Relaxed structures from a DFT study of SiH2Br adsorbed on Mo(321)

They can include metastable forms and reference structures, such as a clean host or a free molecule. Learned potentials proposed many of the starting structures, and made any amorphous part.

A slab (BrH2Mo66Si), relaxed in rev-vdW-DF2 with the first 30 atoms held:
70
Lattice="9.9571 0 0 -1.9914 11.1768 0 0 0 22.5" pbc="T T F"
Mo 0 0 6
Mo 7.966 1.863 6
Mo 5.974 3.726 6
Mo 3.983 5.588 6
Mo 1.991 7.451 6
Mo 0 9.314 6
Mo 2.987 0.532 6.841
Mo 0.996 2.395 6.841
Mo 8.961 4.258 6.841
Mo 6.97 6.121 6.841
Mo 4.978 7.983 6.841
Mo 2.987 9.846 6.841
Mo 5.974 1.065 7.683
Mo 3.983 2.927 7.683
Mo 1.991 4.79 7.683
Mo 0 6.653 7.683
Mo 7.966 8.516 7.683
Mo 5.974 10.379 7.683
Mo 8.961 1.597 8.525
Mo 6.97 3.46 8.525
Mo 4.978 5.322 8.525
Mo 2.987 7.185 8.525
Mo 0.996 9.048 8.525
Mo -0.996 10.911 8.525
Mo 3.983 0.266 9.366
Mo 1.991 2.129 9.366
Mo 0 3.992 9.366
Mo 7.966 5.854 9.366
Mo 5.974 7.717 9.366
Mo 3.983 9.58 9.366
Mo 6.991 0.79 10.214
Mo 5.001 2.648 10.218
Mo 3.007 4.509 10.202
Mo 1.007 6.376 10.191
Mo -0.971 8.247 10.221
Mo 6.994 10.106 10.222
Mo 0.045 1.31 11.077
Mo 8.007 3.169 11.076
Mo 6.014 5.025 11.055
Mo 4.027 6.906 11.068
Mo 2.039 8.754 11.064
Mo 0.045 10.624 11.076
Mo 3.017 1.844 11.92
Mo 1.025 3.699 11.909
Mo -0.977 5.569 11.88
Mo 6.997 7.431 11.909
Mo 5.026 9.306 11.913
Mo 3.026 11.144 11.919
Mo 2.015 6.09 12.661
Mo 0.006 7.979 12.73
Mo 8.001 0.527 12.767
Mo 6.002 2.374 12.774
Mo 4.01 4.228 12.759
Mo 7.991 9.838 12.781
Mo 0.99 1.116 13.503
Mo 8.945 2.943 13.502
Mo 6.952 4.795 13.484
Mo 4.989 6.65 13.474
Mo 0.968 10.405 13.485
Mo 2.967 8.52 13.595
Mo 3.973 1.575 14.243
Mo -0.065 5.344 14.235
Mo 7.915 7.181 14.232
Mo 5.97 9.039 14.234
Mo 3.971 10.91 14.24
Mo 2.07 3.46 14.309
Si 2.004 6.645 15.047
H 2.278 8.218 15.434
H 0.515 6.558 15.709
Br 2.944 4.927 16.491

A slab (BrH2Mo66Si), relaxed in rev-vdW-DF2 with the first 30 atoms held:
70
Lattice="9.9571 0 0 -1.9914 11.1768 0 0 0 22.5" pbc="T T F"
Mo 0 0 6
Mo 7.966 1.863 6
Mo 5.974 3.726 6
Mo 3.983 5.588 6
Mo 1.991 7.451 6
Mo 0 9.314 6
Mo 2.987 0.532 6.841
Mo 0.996 2.395 6.841
Mo 8.961 4.258 6.841
Mo 6.97 6.121 6.841
Mo 4.978 7.983 6.841
Mo 2.987 9.846 6.841
Mo 5.974 1.065 7.683
Mo 3.983 2.927 7.683
Mo 1.991 4.79 7.683
Mo 0 6.653 7.683
Mo 7.966 8.516 7.683
Mo 5.974 10.379 7.683
Mo 8.961 1.597 8.525
Mo 6.97 3.46 8.525
Mo 4.978 5.322 8.525
Mo 2.987 7.185 8.525
Mo 0.996 9.048 8.525
Mo -0.996 10.911 8.525
Mo 3.983 0.266 9.366
Mo 1.991 2.129 9.366
Mo 0 3.992 9.366
Mo 7.966 5.854 9.366
Mo 5.974 7.717 9.366
Mo 3.983 9.58 9.366
Mo 6.991 0.796 10.221
Mo 5.003 2.645 10.206
Mo 3.002 4.517 10.188
Mo 1.016 6.381 10.221
Mo -0.976 8.242 10.22
Mo 6.992 10.107 10.218
Mo 0.041 1.308 11.077
Mo 8.006 3.175 11.08
Mo 6.028 5.018 11.06
Mo 4.027 6.899 11.067
Mo 2.034 8.759 11.063
Mo 0.04 10.62 11.073
Mo 3.008 1.836 11.893
Mo 1.022 3.717 11.883
Mo -0.97 5.566 11.922
Mo 7.002 7.416 11.917
Mo 5.017 9.296 11.897
Mo 3.029 11.148 11.914
Mo 3.972 4.246 12.662
Mo 1.978 6.11 12.749
Mo 8.012 0.515 12.782
Mo 6.023 2.363 12.788
Mo 0.005 7.985 12.784
Mo 7.987 9.824 12.767
Mo 1.027 1.112 13.497
Mo 8.988 2.945 13.494
Mo 4.934 6.685 13.463
Mo 2.946 8.534 13.481
Mo 0.97 10.373 13.492
Mo 6.944 4.74 13.573
Mo 0 5.313 14.242
Mo 7.946 7.173 14.231
Mo 5.935 9.036 14.217
Mo 4.054 1.526 14.269
Mo 1.995 3.511 14.304
Mo 3.975 10.854 14.254
Si 4.557 3.902 15.001
H 4.691 2.461 15.809
H 3.16 4.284 15.794
Br 6.324 4.919 16.331
